Relaxed structures: Fe(110) on YVO4(100) (zircon structure)

The metal film is strained to fit the substrate, and the learned potential PET-MAD placed it. DFT then relaxed the substrate's upper half and the film's two nearest planes, with the rest of the film rigid.

The substrate's slab alone (48 O, 12 V and 12 Y atoms), relaxed in r2SCAN+rVV10:
72
Lattice="0 7.1046 0 -12.5436 0 0 0 0 27.7606" pbc="T T F"
O -8.239 0.005 5.5
O -1.967 0.005 5.5
O -9.009 3.553 5.5
O -2.737 3.553 5.5
O -10.537 1.301 6.636
O -4.265 1.301 6.636
O -6.709 2.253 6.631
O -0.437 2.253 6.631
O -6.71 4.854 6.629
O -0.438 4.854 6.629
O -10.536 5.805 6.63
O -4.264 5.805 6.63
V -9.393 0.001 6.69
V -3.121 0.001 6.69
V -7.854 3.554 6.689
V -1.582 3.554 6.689
Y -6.311 0.001 6.82
Y -0.039 0.001 6.82
Y -10.937 3.552 6.821
Y -4.665 3.552 6.821
O -8.91 3.553 8.068
O -2.638 3.553 8.068
O -8.335 7.101 8.069
O -2.063 7.101 8.069
O -11.447 3.552 9.008
O -5.176 3.552 9.008
O -12.072 7.104 9.008
O -5.8 7.104 9.008
V -10.976 0 10.316
Y -7.84 0 10.316
V -4.704 0 10.316
Y -1.568 0 10.316
O -9.886 1.311 10.316
O -3.614 1.311 10.316
O -7.362 2.241 10.316
O -1.09 2.241 10.316
Y -9.408 3.552 10.316
V -6.272 3.552 10.316
Y -3.136 3.552 10.316
V 0 3.552 10.316
O -7.362 4.863 10.316
O -1.09 4.863 10.316
O -9.886 5.794 10.316
O -3.614 5.794 10.316
O -12.075 0 11.624
O -5.803 0 11.624
O -11.446 3.552 11.625
O -5.174 3.552 11.625
O -8.909 3.554 12.564
O -2.637 3.554 12.564
O -8.339 7.101 12.563
O -2.067 7.101 12.563
Y -10.939 3.552 13.813
Y -4.667 3.552 13.813
Y -6.313 7.104 13.813
Y -0.041 7.104 13.813
V -9.395 -0.001 13.942
V -3.123 -0.001 13.942
V -7.856 3.553 13.945
V -1.584 3.553 13.945
O -10.539 1.3 13.994
O -4.267 1.3 13.994
O -6.712 2.252 14.004
O -0.441 2.252 14.004
O -6.714 4.854 14.004
O -0.442 4.854 14.004
O -10.539 5.805 14
O -4.267 5.805 14
O -8.241 0.002 15.132
O -1.969 0.002 15.132
O -9.015 3.551 15.131
O -2.743 3.551 15.131

The strained film alone (60 Fe atoms), relaxed in r2SCAN+rVV10:
60
Lattice="0 7.1046 0 -12.5436 0 0 0 0 27.7606" pbc="T T F"
Fe -11.734 0.314 17.478
Fe -9.226 0.314 17.478
Fe -6.717 0.314 17.478
Fe -4.208 0.314 17.478
Fe -1.699 0.314 17.478
Fe -10.062 2.682 17.478
Fe -7.553 2.682 17.478
Fe -5.044 2.682 17.478
Fe -2.536 2.682 17.478
Fe -0.027 2.682 17.478
Fe -10.898 5.05 17.478
Fe -8.389 5.05 17.478
Fe -5.881 5.05 17.478
Fe -3.372 5.05 17.478
Fe -0.863 5.05 17.478
Fe -10.888 1.49 19.434
Fe -8.379 1.49 19.434
Fe -5.87 1.49 19.434
Fe -3.362 1.49 19.434
Fe -0.853 1.49 19.434
Fe -11.724 3.859 19.434
Fe -9.215 3.859 19.434
Fe -6.707 3.859 19.434
Fe -4.198 3.859 19.434
Fe -1.689 3.859 19.434
Fe -10.052 6.227 19.434
Fe -7.543 6.227 19.434
Fe -5.034 6.227 19.434
Fe -2.525 6.227 19.434
Fe -0.017 6.227 19.434
Fe -11.729 0.31 21.432
Fe -9.22 0.31 21.432
Fe -6.712 0.31 21.432
Fe -4.203 0.31 21.432
Fe -1.694 0.31 21.432
Fe -10.057 2.678 21.432
Fe -7.548 2.678 21.432
Fe -5.039 2.678 21.432
Fe -2.531 2.678 21.432
Fe -0.022 2.678 21.432
Fe -10.893 5.046 21.432
Fe -8.384 5.046 21.432
Fe -5.876 5.046 21.432
Fe -3.367 5.046 21.432
Fe -0.858 5.046 21.432
Fe -10.893 1.494 23.45
Fe -8.384 1.494 23.45
Fe -5.875 1.494 23.45
Fe -3.367 1.494 23.45
Fe -0.858 1.494 23.45
Fe -11.729 3.862 23.45
Fe -9.22 3.862 23.45
Fe -6.712 3.862 23.45
Fe -4.203 3.862 23.45
Fe -1.694 3.862 23.45
Fe -10.057 6.231 23.45
Fe -7.548 6.231 23.45
Fe -5.039 6.231 23.45
Fe -2.531 6.231 23.45
Fe -0.022 6.231 23.45
